Relaxed structures: P63/m Nb3Se4(10-10) on Pm-3n V3Si(100)

2 cells of Nb3Se4(10-10) on 3 of V3Si(100), with [0001] along [011]; the film is strained by −1.5% and −4.8% in the plane and +2.8% along its normal. The learned potential PET-MAD placed the film on the substrate, for up to three pairs of terminations. DFT then relaxed up to 6 Å on each side of the interface, with the rest of the substrate held and the rest of the film rigid, and the same atoms of each slab alone.

The interface (24 Nb, 32 Se, 15 Si and 45 V atoms), relaxed in r2SCAN+rVV10:
116
Lattice="4.6735 4.6735 0 -9.3469 4.6735 0 0 0 40.96" pbc="T T F"
Si -2.34 2.335 6.549
Si 2.333 2.335 6.549
Si -2.34 7.008 6.549
V -8.304 4.669 6.568
V -5.721 4.669 6.57
V -3.63 4.669 6.568
V -1.048 4.669 6.57
V 1.043 4.669 6.568
V 3.626 4.669 6.57
V -0.002 2.336 7.531
V -4.675 7.01 7.531
V -0.002 7.01 7.531
V -7.012 3.516 8.816
V -2.339 3.516 8.816
V 2.335 3.516 8.816
Si -4.676 4.672 8.848
Si -0.002 4.672 8.848
Si 4.671 4.672 8.848
V -7.015 5.828 8.819
V -2.341 5.828 8.819
V 2.332 5.828 8.819
V 0.001 2.336 9.943
V -4.673 7.009 9.943
V 0.001 7.009 9.943
Si -2.337 2.337 11.122
Si 2.337 2.337 11.122
V -8.179 4.673 11.122
V -5.842 4.673 11.122
V -3.505 4.673 11.122
V -1.168 4.673 11.122
V 1.168 4.673 11.122
V 3.505 4.673 11.122
Si -2.337 7.01 11.122
V -4.68 2.345 12.288
V -0.003 2.338 12.283
V -4.671 7.014 12.281
V 2.339 3.532 13.438
Si -4.682 4.675 13.426
Si -0.007 4.683 13.441
V -7.028 5.846 13.436
V -2.342 5.82 13.44
V -2.355 8.173 13.439
Si -0.002 0.01 13.462
V -2.332 1.201 13.494
V -2.348 3.502 13.488
V -4.729 7.003 14.626
V -4.671 2.349 14.694
V 0 2.36 14.756
Si -2.377 6.982 15.65
Si 2.325 2.348 15.658
V -5.85 4.566 15.689
V 1.114 4.686 15.727
Si -2.348 2.365 15.842
V -8.184 4.686 15.786
V -3.573 4.713 15.784
V -1.124 4.704 15.807
V 3.527 4.721 15.774
V 0.101 2.3 16.996
V -0.063 7.002 17.042
V -4.9 7.114 17.009
Nb -2.529 7.227 18.213
Se -9.105 4.582 18.254
Nb -4.854 4.861 18.326
Se -6.771 6.747 18.728
Se -5.046 2.692 19.641
Se -2.844 5.239 19.807
Nb -6.972 4.608 20.142
Nb -4.637 7.158 20.099
Se 0.76 1.613 21.652
Se 3.097 3.994 21.662
Se -5.336 5.391 22.071
Se -2.997 7.715 22.127
Se -2.56 2.614 22.232
Se -0.224 4.943 22.238
Nb -5.069 2.778 22.597
Nb -2.735 5.13 22.603
Nb -0.861 0.928 23.53
Nb 1.467 3.252 23.514
Nb -7.461 5.171 23.73
Nb -5.124 7.508 23.73
Nb -3.238 3.301 24.677
Nb -0.901 5.638 24.677
Se -5.75 3.477 25.03
Se -3.413 5.813 25.03
Se -0.639 3.041 25.135
Se 1.697 5.378 25.135
Se -6.747 6.792 25.594
Se -4.41 9.129 25.594
Nb -1.361 1.413 27.156
Nb 0.976 3.75 27.156
Se -3.17 3.252 27.54
Se -0.833 5.589 27.54
Se 0.708 1.676 28.653
Se 3.045 4.013 28.653
Nb -1.1 3.518 29.039
Nb 1.237 5.855 29.039
Se -5.02 2.761 30.694
Se -2.684 5.098 30.694
Se -1.762 1.837 31.037
Se 0.575 4.174 31.037
Se -5.96 6.032 31.007
Se -3.624 8.369 31.007
Nb 0.846 1.562 31.399
Nb 3.183 3.899 31.399
Nb -4.3 4.375 32.563
Nb -1.964 6.711 32.563
Nb -1.496 3.907 32.681
Nb 0.841 6.244 32.681
Nb -6.57 6.651 33.402
Nb -4.233 8.988 33.402
Se 0.282 2.134 33.944
Se 2.619 4.471 33.944
Se -6.425 4.166 34.245
Se -4.088 6.503 34.245
Se -3.104 3.179 34.52
Se -0.768 5.516 34.52

The strained slab of P63/m Nb3Se4(10-10) alone (24 Nb and 32 Se atoms), relaxed in r2SCAN+rVV10:
56
Lattice="4.6735 4.6735 0 -9.3469 4.6735 0 0 0 30.24" pbc="T T F"
Nb -4.967 5.018 7.009
Nb -2.631 7.355 7.008
Se -6.734 6.786 7.133
Se -4.398 9.123 7.134
Se -5.165 2.878 8.385
Se -2.827 5.216 8.385
Nb -7.027 4.742 8.698
Nb -4.691 7.079 8.698
Se 0.714 1.673 10.352
Se 3.051 4.01 10.352
Se -5.397 5.448 10.782
Se -3.06 7.784 10.782
Se -2.619 2.671 10.926
Se -0.283 5.008 10.925
Nb -5.145 2.862 11.274
Nb -2.808 5.198 11.274
Nb -0.93 0.984 12.212
Nb 1.407 3.321 12.212
Nb -7.516 5.223 12.414
Nb -5.179 7.56 12.414
Nb -3.293 3.353 13.361
Nb -0.956 5.689 13.361
Se -5.804 3.528 13.714
Se -3.468 5.865 13.714
Se -0.694 3.092 13.819
Se 1.642 5.429 13.819
Se -6.802 6.843 14.278
Se -4.465 9.18 14.278
Nb -1.416 1.464 15.84
Nb 0.921 3.801 15.84
Se -3.225 3.304 16.224
Se -0.888 5.641 16.224
Se 0.653 1.728 17.338
Se 2.99 4.064 17.338
Nb -1.155 3.57 17.723
Nb 1.182 5.907 17.723
Se -5.075 2.813 19.378
Se -2.739 5.15 19.378
Se -1.817 1.889 19.721
Se 0.52 4.226 19.721
Se -6.015 6.084 19.691
Se -3.679 8.421 19.691
Nb 0.791 1.614 20.083
Nb 3.128 3.951 20.083
Nb -4.355 4.426 21.248
Nb -2.018 6.763 21.248
Nb -1.551 3.959 21.365
Nb 0.786 6.296 21.365
Nb -6.625 6.703 22.086
Nb -4.288 9.039 22.086
Se 0.227 2.186 22.628
Se 2.564 4.522 22.628
Se -6.48 4.218 22.929
Se -4.143 6.554 22.929
Se -3.159 3.231 23.204
Se -0.823 5.568 23.204

The interface (24 Nb, 32 Se, 15 Si and 45 V atoms), relaxed in r2SCAN+rVV10:
116
Lattice="4.6735 4.6735 0 -9.3469 4.6735 0 0 0 43.2" pbc="T T F"
V -0.003 2.335 7.388
V -4.676 7.009 7.388
V -0.003 7.009 7.388
Si -0.001 0.001 8.479
V -2.337 1.22 8.531
V -2.337 3.453 8.52
V 2.337 3.453 8.52
Si -4.674 4.674 8.479
Si -0.001 4.674 8.479
V -7.011 5.894 8.531
V -2.337 5.894 8.531
V -2.337 8.127 8.52
V -4.672 2.338 9.525
V 0.002 2.338 9.525
V -4.672 7.012 9.525
Si -2.336 2.34 10.825
Si 2.338 2.34 10.825
V -8.167 4.676 10.797
V -5.849 4.676 10.797
V -3.494 4.676 10.797
V -1.176 4.676 10.797
V 1.18 4.676 10.797
V 3.498 4.676 10.797
Si -2.336 7.013 10.825
V -4.671 2.337 11.963
V 0.002 2.337 11.963
V -4.671 7.01 11.963
V -7.001 3.511 13.142
V -2.33 3.51 13.122
V 2.347 3.504 13.136
Si -4.666 4.669 13.118
Si 0 4.672 13.12
V -7.006 5.823 13.116
V -2.342 5.842 13.139
V 2.338 5.825 13.105
Si -4.664 9.341 13.13
V 0.006 2.325 14.285
V -4.66 7.003 14.304
V -0.002 6.999 14.299
Si -2.343 2.346 15.384
V 1.176 4.637 15.416
V 3.541 4.642 15.447
V -5.835 4.671 15.435
V -3.503 4.692 15.437
V -1.177 4.697 15.438
Si -6.995 7.001 15.434
V -8.18 4.673 15.485
Si -2.329 7.03 15.492
V -4.667 2.349 16.799
V 0.012 2.325 16.784
V -4.656 7.038 16.801
V 2.424 5.793 17.55
Si 0.016 4.647 17.619
Si -4.698 4.733 17.632
V -2.405 3.502 17.687
V 2.323 3.458 17.744
V -7.014 5.857 17.698
V -6.957 3.483 17.832
Si -9.33 4.664 17.795
V -2.309 5.852 17.804
Nb -0.678 2.954 19.551
Nb 1.214 5.558 19.761
Se -2.614 4.736 20.041
Se -0.726 7.327 20.087
Se 1.152 3.431 21.25
Se -1.357 1.149 21.27
Nb -3.314 2.891 21.656
Nb -0.677 5.306 21.7
Se -4.78 4.539 23.202
Se -2.412 6.86 23.195
Se -1.509 3.615 23.6
Se 0.851 5.952 23.692
Se -8.067 5.515 23.763
Se -5.723 7.855 23.776
Nb -1.23 1.024 24.125
Nb 1.108 3.358 24.125
Nb -6.392 3.82 25.067
Nb -4.036 6.16 25.057
Nb -3.625 3.396 25.263
Nb -1.289 5.733 25.263
Nb 0.598 1.525 26.21
Nb 2.935 3.862 26.21
Se -1.914 1.701 26.563
Se 0.423 4.038 26.563
Se -6.15 5.939 26.668
Se -3.814 8.275 26.668
Se -5.248 2.68 27.127
Se -2.911 5.016 27.127
Nb -6.872 4.311 28.689
Nb -4.535 6.647 28.689
Se 0.666 1.477 29.073
Se 3.003 3.813 29.073
Se -4.803 4.574 30.186
Se -2.466 6.911 30.186
Nb -6.611 6.416 30.572
Nb -4.274 8.753 30.572
Se -1.184 0.986 32.227
Se 1.152 3.323 32.227
Se -2.124 4.257 32.54
Se 0.212 6.594 32.54
Se -7.273 4.735 32.57
Se -4.936 7.072 32.57
Nb -4.665 4.46 32.932
Nb -2.328 6.797 32.932
Nb -0.464 2.599 34.096
Nb 1.872 4.936 34.096
Nb -7.007 6.805 34.214
Nb -4.67 9.142 34.214
Nb -5.07 2.539 34.935
Nb -2.734 4.875 34.935
Se -5.229 5.032 35.477
Se -2.892 7.369 35.477
Se -2.589 2.391 35.778
Se -0.252 4.727 35.778
Se 0.732 1.404 36.053
Se 3.068 3.741 36.053

The slab of Pm-3n V3Si(100) alone (15 Si and 45 V atoms), relaxed in r2SCAN+rVV10:
60
Lattice="4.6735 4.6735 0 -9.3469 4.6735 0 0 0 24" pbc="T T F"
V -0.003 2.335 6.843
V -4.676 7.009 6.843
V -0.003 7.009 6.843
Si -0.001 0.001 7.934
Si -4.674 4.674 7.934
Si -0.001 4.674 7.934
V -2.337 1.22 7.985
V -2.337 3.453 7.975
V 2.337 3.453 7.975
V -7.011 5.894 7.985
V -2.337 5.894 7.985
V -2.337 8.127 7.975
V -4.672 2.338 8.98
V 0.002 2.338 8.98
V -4.672 7.012 8.98
Si -2.336 2.34 10.28
Si 2.338 2.34 10.28
V -8.167 4.676 10.252
V -5.849 4.676 10.252
V -3.494 4.676 10.252
V -1.176 4.676 10.252
V 1.18 4.676 10.252
V 3.498 4.676 10.252
Si -2.336 7.013 10.28
V -4.671 2.337 11.417
V 0.002 2.337 11.417
V -4.671 7.01 11.417
Si 0.003 0.002 12.581
V -2.338 1.169 12.585
V -7.004 3.507 12.582
V -2.331 3.507 12.583
V 2.344 3.509 12.584
Si -4.671 4.674 12.581
Si 0.002 4.675 12.58
V -7.012 5.843 12.584
V -2.339 5.84 12.586
V -4.672 2.337 13.754
V 0.003 2.339 13.754
V -4.671 7.011 13.751
Si -2.334 2.338 14.874
Si 2.341 2.342 14.872
V -8.177 4.671 14.903
V -5.838 4.679 14.902
V -3.516 4.667 14.906
V -1.157 4.68 14.9
V 1.162 4.671 14.9
V 3.521 4.684 14.905
Si -2.336 7.008 14.872
V -4.673 2.338 16.224
V 0.005 2.338 16.224
V -4.671 7.012 16.224
V -7.006 3.603 17.079
V -2.335 3.63 17.075
V 2.344 3.628 17.078
V -7.01 5.747 17.079
V -2.34 5.722 17.079
V 2.34 5.72 17.076
Si -9.334 4.676 17.242
Si -4.681 4.674 17.242
Si 0.002 4.675 17.239

The interface (24 Nb, 32 Se, 15 Si and 45 V atoms), relaxed in r2SCAN+rVV10:
116
Lattice="4.6735 4.6735 0 -9.3469 4.6735 0 0 0 40.96" pbc="T T F"
Si -2.34 2.335 6.582
Si 2.333 2.335 6.582
V -8.304 4.669 6.6
V -5.721 4.669 6.602
V -3.63 4.669 6.6
V -1.048 4.669 6.602
V 1.043 4.669 6.6
V 3.626 4.669 6.602
Si -2.34 7.008 6.582
V -0.002 2.336 7.563
V -4.675 7.01 7.563
V -0.002 7.01 7.563
V -7.012 3.516 8.848
V -2.339 3.516 8.848
V 2.335 3.516 8.848
Si -4.676 4.672 8.88
Si -0.002 4.672 8.88
Si 4.671 4.672 8.88
V -7.015 5.828 8.851
V -2.341 5.828 8.851
V 2.332 5.828 8.851
V 0.001 2.336 9.976
V -4.673 7.009 9.976
V 0.001 7.009 9.976
Si -2.337 2.337 11.154
Si 2.337 2.337 11.154
V -8.179 4.673 11.154
V -5.842 4.673 11.154
V -3.505 4.673 11.154
V -1.168 4.673 11.154
V 1.168 4.673 11.154
V 3.505 4.673 11.154
Si -2.337 7.01 11.154
V -0.004 2.341 12.329
V -4.673 7.004 12.317
V 0 7.003 12.33
V -7.011 5.819 13.449
V -2.335 1.189 13.488
V -2.333 3.501 13.494
V 2.333 3.512 13.453
Si -4.671 4.664 13.492
Si 0.004 4.669 13.524
Si 4.669 4.674 13.46
V -2.322 5.842 13.509
V -2.341 8.147 13.494
V -4.689 6.99 14.721
V -0.004 6.997 14.723
V 0.028 2.349 14.756
Si -6.997 7.007 15.643
Si -2.318 2.346 15.742
V -8.209 4.623 15.731
V 3.513 4.671 15.745
V -5.796 4.622 15.805
Si -2.355 6.995 15.79
V -3.554 4.665 15.858
V -1.111 4.657 15.93
V 1.143 4.744 15.858
V -4.699 2.423 17.009
V -4.828 7.084 17.021
V 0.228 2.157 17.061
Se -4.717 9.286 18.106
Se 1.371 5.534 18.445
Se -6.99 6.942 18.398
Se -1.037 3.381 18.652
Se -6.058 3.682 18.797
Se -3.659 5.972 18.907
Nb -3.547 3.485 19.281
Nb -1.161 5.851 19.317
Nb -7.817 5.32 20.146
Nb -1.223 1.198 20.201
Nb -5.357 7.772 20.171
Nb 1.134 3.557 20.271
Nb -5.381 3.042 21.354
Nb -3.066 5.367 21.405
Se -2.86 2.827 21.713
Se -0.529 5.193 21.746
Se -5.691 5.661 21.768
Se -3.326 7.969 21.808
Se 0.4 1.901 22.098
Se 2.745 4.274 22.115
Nb -7.362 4.992 23.793
Nb -5.025 7.328 23.793
Se -5.522 3.182 24.177
Se -3.185 5.519 24.177
Se -0.088 0.05 25.29
Se 2.249 2.387 25.29
Nb -5.256 5.253 25.676
Nb -2.919 7.589 25.676
Se -3.622 3.623 27.241
Se -1.285 5.96 27.241
Se -6.881 4.528 27.696
Se -4.545 6.865 27.696
Se -0.306 2.629 27.803
Se 2.031 4.966 27.803
Nb -0.129 0.118 28.155
Nb 2.208 2.455 28.155
Nb -2.005 4.34 29.103
Nb 0.332 6.677 29.103
Nb -4.765 4.758 29.315
Nb -2.429 7.095 29.315
Nb 0.373 1.961 30.25
Nb 2.709 4.298 30.25
Se -6.46 6.457 30.605
Se -4.123 8.794 30.605
Se -2.225 2.223 30.721
Se 0.112 4.56 30.721
Se -5.485 3.141 31.177
Se -3.149 5.478 31.177
Nb -1.528 3.865 32.748
Nb 0.808 6.202 32.748
Se 0.335 1.994 33.103
Se 2.672 4.331 33.103
Se -3.576 3.573 34.331
Se -1.239 5.91 34.331
Nb -1.822 1.814 34.478
Nb 0.515 4.151 34.478

The strained slab of P63/m Nb3Se4(10-10) alone (24 Nb and 32 Se atoms), relaxed in r2SCAN+rVV10:
56
Lattice="4.6735 4.6735 0 -9.3469 4.6735 0 0 0 30.24" pbc="T T F"
Se 2.296 2.319 6.996
Se 4.633 4.656 6.996
Se -0.986 3.266 7.257
Se 1.35 5.603 7.257
Se -5.965 3.569 7.597
Se -3.628 5.905 7.597
Nb -3.458 3.4 8.122
Nb -1.121 5.737 8.122
Nb -7.726 5.332 8.839
Nb -5.39 7.668 8.839
Nb -1.225 1.168 8.943
Nb 1.112 3.505 8.943
Nb -5.389 2.996 10.126
Nb -3.052 5.333 10.126
Se -2.845 2.789 10.532
Se -0.509 5.126 10.532
Se -5.662 5.603 10.499
Se -3.325 7.939 10.499
Se 0.437 1.839 10.815
Se 2.774 4.176 10.815
Nb -7.359 4.956 12.517
Nb -5.022 7.292 12.517
Se -5.519 3.146 12.902
Se -3.182 5.483 12.902
Se 2.252 2.351 14.015
Se 4.588 4.688 14.015
Nb -5.253 5.217 14.401
Nb -2.916 7.553 14.401
Se -3.619 3.587 15.966
Se -1.282 5.924 15.966
Se -6.878 4.492 16.42
Se -4.542 6.829 16.42
Se -0.303 2.593 16.527
Se 2.034 4.93 16.527
Nb -0.126 0.082 16.88
Nb 2.211 2.419 16.88
Nb -2.002 4.304 17.828
Nb 0.335 6.641 17.828
Nb -4.762 4.723 18.039
Nb -2.426 7.059 18.039
Nb 0.376 1.925 18.975
Nb 2.712 4.262 18.975
Se -6.457 6.421 19.329
Se -4.12 8.758 19.329
Se -2.222 2.187 19.446
Se 0.115 4.524 19.446
Se -5.482 3.105 19.901
Se -3.146 5.442 19.901
Nb -1.525 3.829 21.473
Nb 0.811 6.166 21.473
Se 0.338 1.958 21.827
Se 2.675 4.295 21.827
Se -3.572 3.537 23.055
Se -1.236 5.874 23.055
Nb -1.819 1.778 23.203
Nb 0.518 4.115 23.203
